Relaxed point defects in CaBi2Ta2O9 (Cmc21)

Each is one defect in a periodic cell, named by the atoms that it adds and removes. Nearby atoms may have rearranged, and its site needn't be the most stable one. Unless it was free, the lattice is the bulk crystal's, which may come from another functional.

One interstitial Cu atom (Bi16Ca8CuO72Ta16, charge +1), loosely relaxed in r2SCAN:
113
Lattice="0 0 -10.9802 0 -10.8708 -5.4901 -12.5505 2.7177 -5.4901" pbc="T T T"
O -12.531 -7.203 -19.575
Ta -10.494 -6.806 -19.391
Ca -12.534 -4.108 -19.195
O -10.363 -8.428 -18.358
O -10.991 -5.622 -17.915
O -6.258 -8.258 -17.749
O -12.546 1.777 -16.824
O -8.663 -4.513 -16.709
Ta -10.489 -4.057 -16.644
Ca -12.535 -6.755 -16.461
Ca -12.547 -1.305 -16.448
Bi -5.075 -9.466 -16.26
Bi -7.668 -6.646 -16.232
Cu -4.869 -6.33 -15.828
O -10.361 -7.853 -15.634
O -10.38 -2.423 -15.625
O -1.534 -7.94 -15.154
O -11.003 -5.224 -15.17
O -10.998 0.211 -15.158
O -6.296 -5.33 -15.098
O -6.291 -8.122 -14.991
O -6.272 -2.596 -14.979
O -12.523 -7.216 -14.094
O -12.545 -1.76 -14.084
O -8.656 -6.366 -14.015
O -3.871 -3.596 -14.013
O -8.665 -0.931 -13.975
Ta -2.042 -9.522 -13.897
O -3.887 -9.128 -13.87
Ta -10.499 -6.807 -13.901
Ta -2.05 -4.081 -13.895
Ta -10.501 -1.367 -13.897
Ca -12.522 -4.09 -13.729
Ca -12.542 1.334 -13.711
Bi -7.51 -4.24 -13.482
Bi -7.587 1.218 -13.469
Bi -4.992 -1.485 -13.443
Bi -4.895 -7.063 -13.245
O -10.367 -8.426 -12.87
O -2.206 -5.705 -12.866
O -10.382 -2.994 -12.871
O -1.536 -8.33 -12.423
O -10.969 -5.622 -12.419
O -1.557 -2.91 -12.415
O -10.99 -0.188 -12.417
O -6.302 -8.272 -12.175
O -6.255 -5.525 -12.245
O -6.261 -2.798 -12.247
O -6.314 -0.081 -12.218
O -0.006 -6.357 -11.34
O -12.534 -3.649 -11.346
O -12.534 1.785 -11.34
O -3.874 -7.239 -11.185
O -8.623 -4.472 -11.226
Ta -10.452 -4.066 -11.155
O -3.893 -1.749 -11.211
O -8.656 0.924 -11.195
Ta -2.016 -6.772 -11.136
Ta -2.051 -1.333 -11.147
Ta -10.487 1.371 -11.146
Ca -12.524 -6.773 -10.966
Ca -12.54 -1.301 -10.966
Bi -5.009 -9.457 -10.689
Bi -7.567 -6.663 -10.728
Bi -4.99 -3.929 -10.734
Bi -7.61 -1.252 -10.731
O -10.384 -7.856 -10.138
O -2.163 -5.137 -10.129
O -10.385 -2.424 -10.139
O -2.157 0.307 -10.134
O -1.532 -7.934 -9.662
O -10.985 -5.218 -9.68
O -1.552 -2.501 -9.668
O -11.007 0.211 -9.668
O -6.295 -8.101 -9.497
O -6.269 -5.375 -9.528
O -6.28 -2.656 -9.513
O -6.32 0.027 -9.491
O -3.877 -9.127 -8.497
O -8.657 -6.378 -8.505
O -3.893 -3.644 -8.47
O -8.67 -0.938 -8.495
Ta -2.037 -9.518 -8.407
Ta -2.061 -4.073 -8.406
Ta -10.502 -1.369 -8.409
Ca -12.548 1.33 -8.21
Bi -5.024 -6.952 -8.064
Bi -5.039 -1.451 -8.05
Bi -7.545 -4.244 -8.001
Bi -7.571 1.222 -8
O -2.142 -5.7 -7.379
O -10.39 -2.993 -7.381
O -2.113 -0.281 -7.392
O -1.487 -8.347 -6.946
O -1.563 -2.904 -6.918
O -10.993 -0.191 -6.93
O -6.308 -5.561 -6.812
O -6.291 -2.746 -6.79
O -6.297 -0.067 -6.756
O -3.78 -7.365 -5.856
Ta -1.936 -6.77 -5.678
O -3.89 -1.668 -5.703
Ta -2.013 -1.318 -5.66
O -8.661 0.935 -5.706
Ta -10.495 1.373 -5.658
Bi -4.925 -3.672 -5.292
Bi -7.606 -1.185 -5.239
O -2.116 0.317 -4.653
O -2.145 -5.153 -4.647
O -1.54 -2.503 -4.19
O -6.312 0.077 -3.99
O -0.008 -4.49 -3.104
O -2.142 -0.275 -1.894

One interstitial Cu atom (Bi16Ca8CuO72Ta16, charge +3), loosely relaxed in r2SCAN:
113
Lattice="0 0 -10.9802 0 -10.8708 -5.4901 -12.5505 2.7177 -5.4901" pbc="T T T"
Ta -10.446 -6.79 -19.398
Ca -12.529 -4.082 -19.192
O -10.385 -8.407 -18.35
O -10.984 -5.625 -17.916
O -6.564 -8.201 -17.789
O -12.537 1.766 -16.84
O -3.835 -7.358 -16.685
O -8.654 -4.384 -16.68
Ta -10.506 -4.053 -16.65
Ca -12.526 -1.347 -16.451
Ca -12.522 -6.745 -16.429
Bi -3.963 -9.501 -16.346
Bi -7.682 -6.547 -16.231
O -10.409 -7.854 -15.606
O -10.457 -2.42 -15.631
O -1.522 -7.928 -15.155
O -11.003 -5.225 -15.174
O -11.011 0.204 -15.156
O -6.53 -8.19 -15.108
O -6.281 -5.4 -14.99
O -6.254 -2.671 -14.994
O -3.81 -9.147 -14.216
O -0.003 -9.941 -14.095
O -8.669 -6.32 -13.963
O -8.666 -0.982 -14.028
Ta -10.491 -6.798 -13.893
Ta -2.062 -4.101 -13.917
O -3.884 -3.549 -13.914
Ta -10.507 -1.381 -13.904
Ta -1.912 -9.528 -13.834
Bi -7.691 1.182 -13.756
Ca -12.546 -4.123 -13.732
Ca -12.528 1.306 -13.697
Bi -5.018 -6.955 -13.476
Bi -7.523 -4.212 -13.508
Bi -4.972 -1.534 -13.477
O -10.364 -8.413 -12.852
O -2.201 -5.712 -12.893
O -10.391 -2.997 -12.866
O -1.561 -8.361 -12.393
O -10.993 -5.604 -12.417
O -1.532 -2.93 -12.41
O -10.983 -0.182 -12.43
O -6.295 -8.25 -12.303
O -6.218 -5.479 -12.255
O -6.281 -2.727 -12.226
O -6.468 0.062 -12.246
O -3.916 -7.226 -11.356
O -0.058 -6.387 -11.334
O -8.624 -4.453 -11.17
Ta -10.461 -4.074 -11.155
O -3.865 -1.685 -11.217
Ta -1.986 -1.434 -11.192
Ta -2.081 -6.747 -11.139
O -8.697 0.935 -11.123
Ta -10.499 1.382 -11.148
Ca -12.508 -6.775 -11
Ca -12.525 -1.293 -10.977
Cu -6.56 1.418 -10.954
Bi -5.034 -9.401 -10.775
Bi -7.54 -6.599 -10.751
Bi -4.982 -3.898 -10.711
Bi -7.663 -1.365 -10.728
O -2.087 0.339 -10.212
O -10.386 -7.87 -10.119
O -2.23 -5.126 -10.132
O -10.42 -2.427 -10.147
O -1.62 -7.926 -9.66
O -11.003 -5.233 -9.68
O -1.546 -2.509 -9.658
O -6.41 0.129 -9.659
O -11.029 0.204 -9.672
O -6.301 -8.117 -9.527
O -6.23 -5.371 -9.492
O -6.294 -2.631 -9.488
O -0.006 -9.893 -8.579
O -0.03 -4.501 -8.578
O -8.631 -6.364 -8.507
O -3.894 -3.605 -8.464
O -8.662 -1.022 -8.507
Ta -2.069 -9.53 -8.433
O -3.916 -9.123 -8.377
Ta -2.056 -4.094 -8.388
Ta -10.515 -1.364 -8.419
Ca -12.529 1.351 -8.239
Bi -5.068 -7.008 -7.953
Bi -7.518 -4.189 -8.015
Bi -7.628 1.191 -7.969
Bi -4.909 -1.527 -7.943
O -2.222 -5.725 -7.38
O -10.459 -2.99 -7.385
O -2.176 -0.288 -7.409
O -1.584 -8.383 -6.896
O -1.554 -2.916 -6.922
O -10.978 -0.187 -6.937
O -6.232 -2.798 -6.757
O -6.278 -0.076 -6.794
O -6.28 -5.491 -6.738
O -0.026 -6.357 -5.859
O -3.894 -1.77 -5.811
O -0.026 -0.926 -5.85
Ta -1.965 -6.743 -5.661
Ta -2.039 -1.348 -5.653
O -8.649 0.922 -5.663
Ta -10.485 1.362 -5.652
Bi -4.997 -3.967 -5.263
Bi -7.554 -1.29 -5.3
O -2.236 -5.128 -4.651
O -2.189 0.303 -4.657
O -1.571 -2.496 -4.175
O -6.306 0.04 -4.063
O -0.038 -4.482 -3.123
O -2.163 -0.276 -1.895

One interstitial Cu atom (Bi16Ca8CuO72Ta16, charge -1), loosely relaxed in r2SCAN:
113
Lattice="0 0 -10.9802 0 -10.8708 -5.4901 -12.5505 2.7177 -5.4901" pbc="T T T"
Ta -10.536 -6.81 -19.392
O -10.418 -8.442 -18.378
O -10.998 -5.629 -17.916
O -6.161 -8.249 -17.774
Bi -4.456 -9.572 -17.046
O -12.521 -3.623 -16.868
O -12.543 1.777 -16.888
O -8.663 -4.507 -16.76
Ta -10.493 -4.06 -16.655
Ca -12.538 -6.773 -16.524
Bi -7.445 -6.79 -16.207
O -10.368 -7.86 -15.642
O -10.361 -2.418 -15.642
O -1.705 -7.954 -15.153
O -10.984 -5.215 -15.17
O -11.03 0.208 -15.17
O -6.255 -5.375 -15.007
O -6.295 -2.673 -15.014
O -6.389 -8.058 -14.75
Cu -4.806 -9.505 -14.678
O -12.523 -7.223 -14.154
O -0.043 -9.881 -14.059
O -12.54 -1.771 -14.11
O -8.673 -6.34 -13.971
O -3.905 -3.667 -14.006
O -8.678 -0.931 -13.965
Ta -2.181 -9.53 -13.893
Ta -10.489 -6.802 -13.921
Ta -2.069 -4.1 -13.935
Ta -10.51 -1.363 -13.914
Ca -0.032 -6.86 -13.724
Ca -12.532 -4.091 -13.724
Bi -7.593 -4.207 -13.513
Bi -5.034 -1.527 -13.529
Bi -7.525 1.241 -13.488
Bi -5.09 -6.856 -13.435
O -3.891 -9.192 -13.046
O -10.362 -8.434 -12.886
O -2.183 -5.716 -12.897
O -10.421 -3.002 -12.891
O -1.562 -2.927 -12.455
O -1.513 -8.309 -12.448
O -11.016 -5.641 -12.431
O -10.996 -0.2 -12.424
O -6.334 -5.484 -12.261
O -6.3 -2.795 -12.274
O -6.288 -0.093 -12.212
O -6.331 -8.16 -12.137
O -8.677 -4.477 -11.26
O -12.545 1.764 -11.344
Ta -2.041 -6.794 -11.183
Ta -10.499 -4.07 -11.17
O -3.886 -1.74 -11.233
Ta -2.039 -1.351 -11.198
O -8.663 0.963 -11.193
Ta -10.501 1.368 -11.16
O -3.882 -7.154 -11.1
Ca -0.007 -4.049 -10.984
Bi -4.95 -9.33 -10.799
Bi -7.591 -6.68 -10.723
Bi -5.026 -3.908 -10.746
Bi -7.562 -1.157 -10.695
O -2.112 -5.129 -10.175
O -10.4 -2.426 -10.16
O -2.084 0.268 -10.169
O -10.447 -7.862 -10.14
O -1.431 -7.938 -9.724
O -11.014 -5.227 -9.685
O -1.54 -2.509 -9.709
O -11.011 0.196 -9.686
O -6.335 -8.071 -9.468
O -6.313 -5.356 -9.537
O -6.281 -2.648 -9.525
O -6.377 0.003 -9.306
O -3.755 -8.907 -8.719
Ta -1.989 -9.513 -8.493
O -8.697 -6.384 -8.479
Ta -2.059 -4.09 -8.459
O -3.893 -3.684 -8.521
Ta -10.522 -1.392 -8.423
O -8.711 -0.946 -8.424
Ca -0.022 -1.361 -8.235
Bi -4.998 -6.86 -8.12
Bi -5.088 -1.476 -8.002
Bi -7.613 -4.255 -7.941
Bi -7.626 1.242 -7.925
O -2.112 -0.353 -7.461
O -2.128 -5.714 -7.431
O -10.391 -3.022 -7.418
O -1.512 -8.373 -6.96
O -1.553 -2.932 -6.955
O -11.021 -0.203 -6.943
O -6.273 -5.523 -6.778
O -6.328 -2.788 -6.756
O -6.298 -0.038 -6.682
O -3.852 -7.266 -5.941
O -0.023 -6.393 -5.842
Ta -2.051 -6.782 -5.708
O -3.895 -1.776 -5.699
Ta -2.063 -1.361 -5.708
O -8.69 0.945 -5.654
Ta -10.527 1.37 -5.674
Ca -0.022 -9.489 -5.455
Ca -0.007 -4.045 -5.503
Bi -5.012 -3.926 -5.285
Bi -7.579 -1.184 -5.216
O -2.218 -5.155 -4.687
O -2.141 0.298 -4.72
O -1.551 -2.528 -4.217
O -6.286 0.044 -3.94
O -0.03 -4.52 -3.143
Ca -0.004 -1.396 -2.771
O -2.112 -0.287 -1.974

One interstitial Cu atom (Bi16Ca8CuO72Ta16, atomic moments summing to 0.8 μB), loosely relaxed in r2SCAN:
113
Lattice="0 0 -10.9802 0 -10.8708 -5.4901 -12.5505 2.7177 -5.4901" pbc="T T T"
Ta -10.489 -6.808 -19.386
Ca -12.549 -4.109 -19.201
O -10.403 -8.44 -18.369
O -10.982 -5.632 -17.917
O -6.19 -8.235 -17.829
Bi -4.56 -9.513 -17.069
O -12.516 -3.622 -16.841
O -8.658 -4.51 -16.743
Ta -10.488 -4.059 -16.645
Ca -12.507 -6.779 -16.489
Bi -7.488 -6.754 -16.206
O -10.358 -7.864 -15.631
O -10.352 -2.422 -15.627
O -1.632 -7.96 -15.153
O -10.993 -5.225 -15.165
O -11.016 0.21 -15.163
O -6.282 -5.349 -15.018
O -6.294 -2.655 -15.023
O -6.385 -8.041 -14.803
Cu -4.985 -9.675 -14.643
O -0.01 -9.911 -14.059
O -12.526 -7.23 -14.123
O -12.539 -1.76 -14.099
O -8.667 -6.339 -13.978
O -3.91 -3.668 -13.986
O -8.667 -0.919 -13.969
Ta -2.022 -9.524 -13.869
Ta -10.488 -6.801 -13.912
Ta -2.071 -4.097 -13.916
Ta -10.503 -1.367 -13.907
Ca -12.535 -4.085 -13.72
Bi -5.019 -1.543 -13.556
Bi -5.08 -6.854 -13.481
Bi -7.604 -4.202 -13.517
Bi -7.563 1.228 -13.528
O -3.802 -9.028 -13.37
O -10.369 -8.431 -12.877
O -2.165 -5.721 -12.884
O -10.408 -2.998 -12.879
O -1.449 -8.323 -12.412
O -11.005 -5.637 -12.424
O -1.578 -2.909 -12.433
O -10.994 -0.203 -12.417
O -6.334 -5.479 -12.268
O -6.294 -2.787 -12.285
O -6.301 -0.087 -12.267
O -6.319 -8.17 -12.181
O -0.011 -0.928 -11.362
O -12.539 1.758 -11.33
Ta -2.036 -6.787 -11.171
O -8.669 -4.472 -11.247
Ta -10.496 -4.068 -11.159
O -3.9 -1.744 -11.225
Ta -2.061 -1.343 -11.17
O -8.661 0.937 -11.221
Ta -10.496 1.363 -11.152
O -3.869 -7.175 -11.126
Ca -0.009 -4.044 -10.974
Bi -4.977 -9.333 -10.802
Bi -7.583 -6.678 -10.765
Bi -5.029 -3.915 -10.77
Bi -7.588 -1.192 -10.756
O -2.117 -5.133 -10.155
O -10.43 -7.86 -10.135
O -10.407 -2.427 -10.142
O -2.163 0.301 -10.127
O -1.463 -7.941 -9.698
O -11 -5.234 -9.674
O -1.555 -2.498 -9.683
O -11.003 0.202 -9.671
O -6.302 -8.073 -9.521
O -6.306 -5.375 -9.54
O -6.303 -2.68 -9.536
O -6.415 -0.043 -9.368
O -3.805 -8.982 -8.63
Ta -1.991 -9.512 -8.481
O -8.657 -6.402 -8.475
O -3.9 -3.691 -8.501
Ta -2.062 -4.088 -8.44
Ta -10.518 -1.382 -8.411
O -8.705 -0.945 -8.429
Ca -0.001 -1.392 -8.21
Bi -5.013 -6.832 -8.147
Bi -7.611 -4.256 -7.965
Bi -5.081 -1.529 -8.018
Bi -7.661 1.232 -7.931
O -2.133 -5.709 -7.406
O -10.391 -3.013 -7.401
O -2.109 -0.32 -7.411
O -1.518 -8.365 -6.952
O -1.555 -2.927 -6.941
O -11.026 -0.193 -6.932
O -6.267 -5.517 -6.79
O -6.335 -2.794 -6.757
O -6.295 -0.037 -6.724
O -3.855 -7.288 -5.89
O -0.017 -6.391 -5.838
Ta -2.047 -6.783 -5.695
O -3.897 -1.779 -5.71
Ta -2.066 -1.366 -5.686
O -8.685 0.957 -5.689
Ta -10.529 1.374 -5.665
Ca -0.006 -9.477 -5.473
Ca -0.006 -4.044 -5.489
Bi -5.018 -3.935 -5.292
Bi -7.572 -1.188 -5.246
O -2.213 -5.163 -4.661
O -2.135 0.287 -4.685
O -1.557 -2.529 -4.195
O -6.28 0.076 -3.997
O -0.029 -4.498 -3.121
Ca -0.009 -1.401 -2.75
O -2.153 -0.251 -1.914

One interstitial Cu atom (Bi16Ca8CuO72Ta16, charge +2, atomic moments summing to 1 μB), loosely relaxed in r2SCAN:
113
Lattice="0 0 -10.9802 0 -10.8708 -5.4901 -12.5505 2.7177 -5.4901" pbc="T T T"
Ta -10.45 -6.79 -19.401
Ca -12.537 -4.078 -19.184
O -10.391 -8.411 -18.356
O -10.992 -5.635 -17.915
O -6.524 -8.166 -17.825
O -12.537 1.765 -16.839
O -3.834 -7.364 -16.675
O -8.661 -4.4 -16.69
Ta -10.517 -4.058 -16.648
Ca -12.534 -1.355 -16.451
Bi -4.025 -9.506 -16.363
Cu -6.59 -9.425 -16.395
Ca -12.531 -6.747 -16.429
Bi -7.662 -6.545 -16.249
O -10.403 -7.85 -15.609
O -10.45 -2.422 -15.632
O -1.516 -7.928 -15.155
O -11.006 -5.229 -15.169
O -11.011 0.203 -15.154
O -6.522 -8.092 -15
O -6.283 -5.362 -15.003
O -6.266 -2.648 -14.994
O -3.824 -9.154 -14.227
O -0.012 -9.945 -14.101
O -8.68 -6.3 -13.962
O -8.667 -0.989 -14.042
Ta -10.492 -6.798 -13.891
Ta -2.077 -4.101 -13.915
O -3.891 -3.589 -13.931
Ta -10.501 -1.381 -13.906
Ta -1.927 -9.528 -13.849
Ca -12.547 -4.116 -13.734
Bi -7.641 1.195 -13.712
Ca -12.527 1.307 -13.693
Bi -5.101 -6.971 -13.592
Bi -7.543 -4.203 -13.505
Bi -5.019 -1.481 -13.475
O -10.361 -8.417 -12.854
O -2.18 -5.713 -12.879
O -10.391 -3.001 -12.869
O -1.576 -8.362 -12.398
O -11 -5.609 -12.414
O -1.541 -2.931 -12.408
O -10.966 -0.184 -12.423
O -6.293 -8.254 -12.283
O -6.254 -5.5 -12.28
O -6.445 -0.017 -12.286
O -6.272 -2.758 -12.222
O -3.914 -7.227 -11.274
O -0.042 -6.397 -11.326
O -8.632 -4.461 -11.182
Ta -10.465 -4.072 -11.156
O -3.871 -1.69 -11.194
Ta -1.998 -1.429 -11.19
Ta -2.101 -6.756 -11.14
O -8.668 0.979 -11.134
Ta -10.492 1.387 -11.149
Ca -12.513 -6.78 -10.999
Ca -12.524 -1.292 -10.971
Bi -5.02 -9.387 -10.804
Bi -7.533 -6.626 -10.773
Bi -4.975 -3.934 -10.735
Bi -7.611 -1.35 -10.73
O -2.102 0.335 -10.214
O -10.389 -7.87 -10.122
O -2.208 -5.127 -10.13
O -10.417 -2.429 -10.146
O -1.602 -7.936 -9.658
O -11.007 -5.232 -9.678
O -1.541 -2.507 -9.657
O -11.004 0.208 -9.672
O -6.384 0.075 -9.585
O -6.288 -8.122 -9.545
O -6.245 -5.38 -9.511
O -6.279 -2.666 -9.499
O 0.001 -9.906 -8.577
O -0.023 -4.497 -8.576
O -8.639 -6.363 -8.498
O -3.89 -3.612 -8.476
O -8.664 -1.036 -8.471
Ta -2.062 -9.528 -8.43
Ta -2.06 -4.091 -8.392
Ta -10.511 -1.372 -8.416
O -3.907 -9.132 -8.337
Ca -12.531 1.34 -8.236
Bi -5.072 -6.998 -7.973
Bi -7.521 -4.19 -8.017
Bi -4.952 -1.505 -7.987
Bi -7.614 1.179 -7.975
O -2.216 -5.72 -7.376
O -10.458 -3.001 -7.388
O -2.172 -0.283 -7.404
O -1.565 -8.374 -6.903
O -1.552 -2.913 -6.921
O -10.986 -0.191 -6.934
O -6.248 -2.777 -6.769
O -6.265 -0.066 -6.774
O -6.268 -5.464 -6.743
O -0.023 -6.353 -5.861
O -3.892 -1.761 -5.793
O -0.013 -0.93 -5.844
Ta -1.965 -6.747 -5.663
Ta -2.049 -1.35 -5.654
O -8.654 0.92 -5.671
Ta -10.489 1.359 -5.653
Bi -4.994 -3.923 -5.266
Bi -7.561 -1.269 -5.296
O -2.227 -5.135 -4.65
O -2.179 0.302 -4.654
O -1.57 -2.5 -4.174
O -6.289 0.049 -4.067
O -0.031 -4.481 -3.127
O -2.152 -0.28 -1.894
